Relaxed structures: amorphous Hf90Al5La5 oxynitride with 50% N

A learned potential made each cell by melting and quenching, and DFT then relaxed it at 0 K.

A cell of the glass, with its volume free (Al2Hf35La2N30O31), relaxed in r2SCAN+rVV10:
100
Lattice="10.9432 0 0 0 10.9432 0 0 0 10.9432" pbc="T T T"
O 2.253 3.626 0.075
Hf 8.493 4.674 0.146
Hf 9.549 1.888 0.262
O 1.412 9.159 0.379
N 10.322 3.843 0.534
O 9.447 9.221 0.827
Hf 4.611 10.019 0.8
Hf 7.654 10.345 0.837
N 0.494 1.102 0.977
O 7.696 2.926 1.024
O 5.971 0.584 1.2
Hf 5.396 2.623 1.246
N 4.688 4.721 1.172
Hf 5.706 6.499 1.151
N 0.231 6.756 1.209
Hf 2.314 7.51 1.214
O 4.281 8.069 1.262
N 7.588 5.748 1.703
Hf 8.716 7.455 1.678
O 8.735 0.785 1.847
Hf 1.633 2.608 1.814
N 7.025 8.601 2.044
N 3.611 2.144 2.217
O 4.593 10.086 2.89
O 6.108 3.315 3.014
La 10.923 10.694 3.003
O 0.934 4.212 3.051
Hf 7.952 2.424 3.238
Hf 0.407 6.2 3.242
N 2.4 6.765 3.151
O 5.564 6.516 3.25
La 4.077 4.548 3.522
N 9.306 6.786 3.502
Hf 3.289 0.655 3.672
N 1.429 1.645 3.838
Hf 7.484 5.702 3.834
Hf 5.788 8.547 3.778
O 2.188 9.841 3.842
N 9.744 1.584 4.052
O 8.972 9.884 4.187
N 8.7 4.04 4.364
O 0.381 7.976 4.476
Hf 10.924 3.097 4.567
Hf 2.416 8.101 4.749
N 7.144 1.649 4.988
Hf 9.312 8.165 5.021
O 6.119 4.788 5.187
N 7.273 7.552 5.179
O 4.38 7.675 5.219
O 5.967 9.935 5.391
Hf 8.878 0.54 5.511
N 3.712 1.09 5.568
O 3.551 4.94 5.693
O 0.854 5.537 5.8
Hf 5.6 0.872 6.195
Hf 7.569 3.654 6.241
N 10.941 10.796 6.302
Hf 1.748 1.156 6.476
N 0.641 2.859 6.494
Hf 5.116 6.115 6.454
Al 6.86 8.847 6.471
O 2.216 8.134 6.85
O 10.02 7.926 6.924
O 9.286 4.751 7.042
O 8.156 9.972 6.995
Hf 2.269 4.315 7.081
N 8.754 1.822 7.276
O 6.086 2.633 7.261
Hf 10.718 6.089 7.337
O 6.78 5.308 7.44
Hf 0.717 9.383 7.516
O 2.975 2.6 7.821
N 6.066 8.007 7.868
N 3.767 5.64 8.109
Hf 10.107 3.159 8.198
N 2.042 0.049 8.289
N 5.413 0.214 8.25
Hf 9.208 0.121 8.445
N 0.701 4.692 8.603
Hf 7.231 6.586 8.849
Hf 2.884 7.331 8.802
O 0.779 7.377 8.862
Al 5.422 9.392 8.904
Hf 3.806 1.203 9.008
Hf 6.875 2.143 9.08
N 10.616 9.795 9.27
O 10.644 1.538 9.383
N 8.34 3.545 9.369
O 3.858 8.874 9.547
N 5.073 2.691 10.032
N 8.101 0.612 10.051
Hf 4.198 4.68 10.12
N 5.924 5.945 10.119
N 8.973 6.714 10.204
Hf 1.181 0.002 10.261
Hf 10.566 8.083 10.431
O 6.178 9.488 10.52
Hf 0.892 5.015 10.631
N 2.657 6.27 10.595
O 3.262 0.31 10.795

A cell of the glass, with its volume free (Al2Hf34La2N30O29), relaxed in r2SCAN+rVV10:
97
Lattice="10.868 0 0 0 10.868 0 0 0 10.868" pbc="T T T"
O 5.69 3.502 0.045
O 5.041 0.626 0.074
O 7.563 1.663 0.056
O 3.1 3.572 0.434
Hf 5.374 7.419 0.379
N 10.067 2.65 0.499
N 3.564 6.344 0.508
O 1.612 1.09 0.742
Hf 3.516 1.671 0.776
Hf 6.799 10.778 0.782
Al 1.079 10.283 0.898
La 9.404 8.16 0.958
La 8.049 4.018 1.113
O 0.621 7.113 1.123
O 2.381 9.2 1.3
O 9.295 5.871 1.691
O 1.131 4.209 1.849
O 4.909 8.98 1.882
O 10.558 10.674 1.887
Hf 3.046 4.961 2.041
N 6.475 6.683 1.952
Hf 10.845 1.838 2.201
O 7.819 9.596 2.269
O 6.504 0.931 2.679
N 3.703 1.564 2.744
Hf 0.143 5.801 2.72
Hf 3.093 8.35 3.051
Hf 6.296 8.412 3.172
N 9.168 1.862 3.273
N 2.283 6.387 3.366
N 7.043 3.784 3.47
N 4.396 4.475 3.52
Hf 5.307 2.42 3.638
Hf 8.181 0.207 3.744
O 1.258 2.117 3.816
Hf 6.219 5.569 3.883
O 10.641 7.348 4.108
N 10.207 4.478 4.192
N 4.693 7.536 4.173
N 2.154 9.718 4.228
Hf 2.726 0.851 4.526
O 7.797 7.083 4.561
Hf 8.547 3.219 4.714
N 6.509 9.574 4.969
Hf 3.478 5.71 5.069
N 9.555 10.182 5.179
Hf 0.399 9.011 5.285
N 4.584 1.602 5.407
Hf 0.838 3.285 5.44
O 7.561 1.357 5.461
Hf 9.579 6.014 5.521
N 5.446 5.733 5.897
Hf 8.157 8.634 5.923
O 9.976 2.462 6.219
N 2.484 4.32 6.167
Hf 5.189 7.937 6.153
Hf 5.799 0.202 6.326
N 1.888 1.649 6.35
N 8.208 4.682 6.405
O 3.236 7.184 6.646
N 9.981 7.779 6.646
O 10.845 4.869 6.69
Hf 9.119 0.73 6.864
N 1.332 9.528 7.144
N 4.469 9.652 7.178
Hf 3.495 2.878 7.424
N 6.933 7.597 7.352
O 7.68 10.171 7.352
Hf 6.619 5.434 7.58
Al 2.775 8.519 7.759
Hf 1.379 0.65 8.019
Hf 1.455 5.442 7.959
Hf 9.519 3.782 8.077
O 5.829 0.948 8.237
N 5.27 3.787 8.164
O 10.143 10.61 8.335
N 8.412 1.925 8.391
Hf 10.768 8.54 8.438
N 1.506 7.307 8.761
N 0.193 2.127 8.899
N 2.655 4.131 8.887
Hf 7.52 8.873 8.939
N 3.099 1.173 8.978
Hf 6.614 2.578 9.236
O 7.827 4.337 9.153
Hf 4.49 10.505 9.163
N 10.846 4.853 9.303
O 9.09 7.817 9.523
O 3.329 8.887 9.509
O 5.7 6.235 9.57
Hf 4.386 4.679 9.923
Hf 9.446 1.145 9.99
Hf 0.93 3.431 10.298
N 6.076 9.176 10.284
O 0.509 9.344 10.382
O 8.468 10.216 10.496
Hf 2.042 7.695 10.718

A cell of the glass, with its volume free (Al2Hf35La2N30O31), relaxed in r2SCAN+rVV10:
100
Lattice="10.8122 0 0 0 10.8122 0 0 0 10.8122" pbc="T T T"
N 3.488 6.071 0.004
N 8.872 6.298 0.105
O 4.322 8.522 0.324
N 6.707 0.709 0.438
O 9.577 9.205 0.44
O 1.059 10.477 0.503
La 0.809 2.928 0.581
Al 8.278 8.015 0.603
N 1.425 7.816 0.775
Hf 4.391 4.451 0.981
O 6.027 6.033 0.974
O 9.711 1.591 1.152
Hf 10.658 6.249 1.239
N 4.04 0.217 1.359
O 7.661 3.397 1.412
Hf 5.805 9.785 1.424
Hf 3.199 7.264 1.689
O 2.573 3.825 1.795
N 4.975 2.651 1.885
Hf 0.321 9.132 2.091
O 7.426 8.27 2.196
N 10.542 4.664 2.501
O 1.283 1.605 2.557
Hf 6.671 1.792 2.7
N 10.017 7.526 2.679
Hf 3.317 1.713 2.791
O 4.333 5.552 2.778
N 4.54 8.415 2.879
Hf 6.064 6.989 2.993
Hf 8.618 4.19 3.214
O 1.88 6.659 3.238
O 9.702 10.216 3.195
Hf 10.219 1.273 3.268
N 6.556 10.589 3.284
Hf 2.374 4.655 3.697
O 1.576 9.185 3.721
N 6.966 5.318 3.775
N 8.541 2.257 3.865
Hf 8.244 9.096 4.223
N 3.594 0.431 4.336
Hf 10.616 6.306 4.324
N 3.485 3.142 4.441
Hf 5.009 9.705 4.539
N 5.986 2.494 4.575
Hf 5.248 4.458 4.595
Al 2.466 7.657 4.706
N 6.463 7.922 4.932
N 9.25 4.847 5.104
N 0.244 1.313 5.245
N 1.031 4.597 5.166
N 3.488 5.899 5.234
Hf 1.753 10.65 5.233
N 9.248 7.687 5.347
O 1.036 7.248 5.684
Hf 7.295 1.541 5.799
Hf 7.792 6.168 5.755
N 3.51 8.736 5.806
O 8.39 10.529 5.779
Hf 4.268 1.799 5.903
Hf 10.483 3.253 5.893
O 5.693 0.116 6.195
N 5.981 5.267 6.412
Hf 4.746 7.043 6.529
O 0.45 9.686 6.519
O 8.943 2.205 6.797
Hf 2.323 4.959 6.829
N 2.774 0.609 6.894
Hf 10.441 7.838 7.051
Hf 9.917 0.368 7.173
O 6.101 2.424 7.283
N 3.531 3.306 7.381
O 0.765 3.287 7.625
O 8.89 6.303 7.571
Hf 3.543 9.662 7.772
O 0.818 5.943 7.884
Hf 5.333 4.105 8.097
N 5.253 8.397 8.092
O 9.401 9.395 8.146
N 3.641 6.15 8.162
Hf 2.165 1.939 8.306
La 6.853 10.058 8.647
O 0.496 0.635 8.728
O 8.608 0.84 8.978
N 2.128 8.889 9.046
Hf 9.863 5.535 9.124
O 6.464 5.744 9.1
N 4.221 0.112 9.332
O 10.657 7.549 9.267
Hf 1.943 6.791 9.505
Hf 5.126 7.114 9.729
Hf 0.062 9.552 9.72
O 8.867 3.787 9.756
O 2.763 2.337 10.223
N 5.593 3.539 10.166
O 0.681 5.191 10.399
O 6.808 8.566 10.525
Hf 8.31 1.873 10.617
Hf 4.855 1.603 10.705
Hf 7.288 4.847 10.74
Hf 2.964 9.986 10.763

A cell of the glass, with its volume free (Al2Hf34La2N30O29), relaxed in r2SCAN+rVV10:
97
Lattice="10.8346 0 0 0 10.8346 0 0 0 10.8346" pbc="T T T"
N 4.216 9.46 0.113
O 7.161 5.066 0.203
Hf 0.425 7.562 0.231
O 4.462 4.712 0.33
N 2.365 1.278 0.47
O 4.994 2.001 0.621
N 7.305 10.551 0.826
Hf 8.737 3.529 0.931
O 6.836 7.829 1.02
Hf 0.683 0.305 1.101
N 9.432 7.526 1.237
Hf 5.725 6.164 1.278
Hf 2.93 8.495 1.343
N 1.983 4.213 1.526
N 10.152 2.058 1.627
Hf 3.248 2.55 1.777
Hf 6.302 1.148 2.062
O 9.747 4.794 2.167
O 1.204 7.08 2.2
N 4.059 7.025 2.329
Hf 7.926 9.079 2.298
O 2.003 9.985 2.38
N 7.543 2.68 2.482
O 10 10.337 2.726
Hf 0.443 3.334 2.823
Hf 2.587 5.658 3.014
O 6.357 5.772 3.044
Hf 10.181 6.596 3.055
Hf 9.059 1.305 3.348
N 7.362 0.042 3.45
N 4.623 0.999 3.41
N 2.012 2.01 3.386
O 4.007 4.091 3.368
O 9.002 8.122 3.78
Hf 2.702 0.088 4.016
O 0.839 5.073 3.972
N 6.53 8.458 3.955
Hf 4.913 7.19 4.249
La 7.22 4.092 4.539
N 9.967 2.908 4.577
Hf 5.71 10.27 4.588
O 0.449 7.707 4.683
N 3.845 9.143 4.698
Hf 10.195 9.507 4.712
Hf 3.853 2.743 4.839
N 9.051 5.802 4.999
N 3.065 6.417 4.992
O 1.237 10.101 5.109
O 9.452 0.443 5.214
Hf 7.76 7.42 5.374
Hf 10.536 4.653 5.64
O 6.125 6.021 5.632
Hf 2.108 8.247 5.606
O 5.557 2.675 5.767
O 3.145 1.123 5.917
O 6.294 0.085 6.352
O 2.799 3.69 6.364
N 9.077 8.729 6.384
Al 2.733 5.466 6.562
Hf 9.712 1.804 6.673
O 7.907 2.912 6.732
O 6.386 8.16 6.879
N 0.936 5.882 7.009
Hf 6.343 1.735 7.522
N 10.218 3.707 7.514
Hf 10.405 7.426 7.461
N 1.18 8.715 7.537
O 0.67 1.266 7.602
O 3.891 6.253 7.637
Hf 7.601 9.662 7.575
Hf 2.625 1.901 7.653
Hf 6.012 6.203 7.786
N 8.469 0.725 7.923
N 8.152 6.129 8.123
N 6.167 4.189 8.279
Hf 8.304 4.089 8.467
N 2.792 0.043 8.6
O 4.474 2.195 8.729
Hf 0.867 10.364 8.798
Hf 0.416 4.836 8.854
La 3.318 8.11 8.935
N 6.088 0.024 9.082
O 2.158 4.059 9.374
N 10.431 6.805 9.395
N 8.164 8.905 9.412
O 5.746 7.254 9.566
Hf 8.322 0.585 9.991
Hf 3.998 0.565 10.136
N 7.637 2.558 10.087
Hf 5.765 3.513 10.103
O 9.669 4.376 10.088
Hf 8.364 6.99 10.129
O 10.332 0.411 10.195
Hf 6.23 9.256 10.365
N 2.443 6.821 10.68
N 1.214 9.375 10.721
Al 2.719 5.001 10.807

A cell of the glass, with its volume free (Al2Hf37La2N32O32), relaxed in r2SCAN+rVV10:
105
Lattice="11.0928 0 0 0 11.0928 0 0 0 11.0928" pbc="T T T"
Hf 8.375 8.283 0.033
O 9.008 2.732 0.055
O 2.13 5.675 0.142
O 2.537 2.326 0.313
N 4.448 7.725 0.547
O 10.907 1.016 0.57
O 4.486 10.902 0.69
O 4.858 4.358 0.818
Hf 0.309 6.506 0.922
N 7.285 6.589 0.916
Hf 10.946 9.969 1.007
O 6.878 1.66 1.105
O 9.928 5.096 1.243
N 6.772 9.295 1.16
Al 5.986 7.718 1.663
Hf 3.089 9.401 1.712
Hf 9.059 1.603 1.757
Hf 1.387 1.772 1.845
N 9.19 10.659 1.888
N 1.67 10.834 1.974
N 10.567 8.142 2.153
La 3.36 5.817 2.28
Hf 6.099 11.028 2.263
Hf 5.766 3.289 2.356
O 10.703 2.688 2.487
Hf 8.542 5.894 2.466
N 1.043 5.78 2.818
O 5.012 1.534 3.005
N 7.324 4.435 3.106
O 4.433 9.917 3.137
O 5.401 7.113 3.211
N 2.567 8.098 3.174
O 7.967 1.837 3.454
N 2.18 2.848 3.496
Al 0.802 7.537 3.464
Hf 8.75 9.4 3.462
Hf 0.526 4.01 3.812
N 4.745 4.388 3.78
N 6.941 10.183 3.917
N 8.224 7.275 4.023
O 9.775 5.016 4.057
La 3.41 0.713 4.556
Hf 8.547 3.382 4.642
Hf 6.201 5.703 4.644
Hf 4.254 8.239 4.602
N 9.571 10.511 4.993
O 10.495 2.821 5.11
N 0.149 7.598 5.206
Hf 3.398 4.278 5.288
N 3.294 6.388 5.434
Hf 9.298 6.444 5.489
Hf 7.201 0.232 5.565
N 7.786 4.948 5.819
O 5.441 1.155 5.865
O 3.548 9.624 5.858
N 5.743 7.392 5.967
Hf 10.238 1.1 6.124
O 8.349 1.871 6.078
O 1.119 4.819 6.076
O 1.158 0.432 6.154
O 3.105 2.471 6.196
Hf 10.422 9.23 6.374
Hf 1.6 6.857 6.512
N 4.975 4.33 6.667
N 9.181 7.824 7.1
N 7.212 10.1 7.147
Hf 4.656 6.202 7.441
Hf 7.152 8.063 7.39
Hf 4.878 2.268 7.483
Hf 1.844 1.69 7.598
O 0.976 8.91 7.619
Hf 2.878 9.752 7.746
O 9.993 10.803 7.684
O 10.956 2.314 7.771
Hf 7.399 4.477 7.822
O 3.15 7.617 7.884
N 3.55 0.619 8.03
O 6.772 2.546 8.043
Hf 0.259 4.42 8.067
N 9.383 4.75 8.242
O 0.861 6.339 8.379
N 6.504 6.278 8.406
O 2.231 3.531 8.571
Hf 8.269 10.484 8.861
O 8.697 1.299 9.285
Hf 10.985 8.13 9.392
O 1.373 0.849 9.465
N 4.136 5.686 9.472
N 7.193 8.62 9.529
N 3.646 9.523 9.638
N 4.686 2.406 9.735
O 6.475 0.134 9.794
Hf 10.568 1.797 9.841
O 0 3.751 10.035
Hf 6.957 2.167 10.13
N 7.216 4.264 10.054
Hf 3.044 7.393 10.111
Hf 3.435 0.763 10.165
Hf 3.33 3.949 10.271
N 9.81 9.61 10.261
Hf 9.236 4.732 10.384
Hf 6.017 5.82 10.418
N 9.859 6.803 10.433
Hf 5.562 9.555 10.493
N 1.235 8.284 10.937

A cell of the glass, with its volume free (Al2Hf35La2N30O31), relaxed in r2SCAN+rVV10:
100
Lattice="10.8488 0 0 0 10.8488 0 0 0 10.8488" pbc="T T T"
N 3.025 0.697 0.273
Hf 8.867 2.545 0.536
Hf 4.97 10.791 0.611
O 10.738 3.093 0.748
Hf 10.46 7.56 0.681
O 0.394 10.836 0.828
Hf 4.031 2.847 0.946
N 6.622 9.376 1.001
O 6.375 6.67 1.18
N 3.361 7.315 1.163
Hf 1.34 1.704 1.367
Hf 2.222 9.6 1.383
O 8.159 0.853 1.548
N 0.659 5.683 1.47
O 5.074 4.399 1.649
O 8.961 7.802 2.036
N 5.157 1.495 2.141
O 8.213 3.542 2.208
Al 1.926 6.822 2.22
N 0.919 8.367 2.349
N 4.175 9.596 2.311
N 2.504 3.139 2.432
Hf 5.009 7.787 2.395
Hf 7.962 9.532 2.632
N 2.075 0.234 2.943
Hf 6.996 2.132 3.035
La 8.074 5.802 3.075
Hf 0.777 4.414 3.189
O 0.091 2.33 3.383
O 6.843 8.092 3.593
Hf 4.533 0.153 3.728
O 2.145 5.921 3.704
O 6.713 10.847 3.698
O 9.502 10.486 3.786
O 6.289 3.823 4.002
La 4.039 4.41 4.075
Hf 0.462 9.396 4.102
Hf 1.873 1.674 4.337
O 10.066 5.223 4.335
O 4.541 7.037 4.272
O 3.861 1.918 4.769
O 10.179 7.991 4.845
N 7.877 2.016 4.918
O 1.81 3.734 4.936
Hf 9.848 1.382 4.954
O 2.019 8.803 5.338
O 7.283 5.818 5.439
N 0.851 0.284 5.465
Al 10.282 6.469 5.629
Hf 6.326 7.587 5.564
N 5.051 10.487 5.654
Hf 7.214 0.092 5.856
Hf 7.192 3.78 5.946
Hf 3.112 7.226 5.99
O 10.784 2.756 6.242
O 3.404 5.262 6.422
O 1.055 6.174 6.434
N 7.473 8.965 6.503
O 9.144 0.579 6.726
Hf 4.471 1.571 6.693
Hf 1.395 4.097 6.883
N 4.83 7.814 6.934
N 5.535 3.492 7.094
Hf 1.581 10.051 7.081
N 9.553 6.526 7.332
N 6.273 0.88 7.501
N 2.892 2.933 7.704
N 8.286 3.388 7.656
Hf 5.192 9.694 7.745
N 3.423 0.094 7.831
O 2.353 8.134 7.837
O 10.685 9.014 7.915
Hf 9.879 2.003 8.001
Hf 8.568 8.248 8.145
Hf 4.116 4.573 8.268
Hf 0.582 7.061 8.335
N 0.803 0.691 8.501
O 0.035 3.803 8.65
Hf 8.845 5.169 8.796
Hf 6.635 2.512 8.869
O 6.915 9.374 8.999
Hf 2.531 1.451 9.139
N 2.206 5.665 9.109
N 7.501 6.66 9.186
O 4.887 6.284 9.707
N 9.124 1.182 9.762
O 4.521 9.008 9.841
Hf 10.803 10.153 9.835
N 4.959 3.511 9.877
N 10.343 6.167 9.933
Hf 3.117 7.445 9.921
N 6.133 0.983 10.22
N 9.187 8.978 10.25
N 7.771 3.899 10.301
Hf 6.298 7.882 10.281
N 1.253 8.519 10.357
Hf 0.88 4.672 10.452
Hf 7.786 10.631 10.465
O 2.214 3.01 10.603
Hf 6.081 4.959 10.838
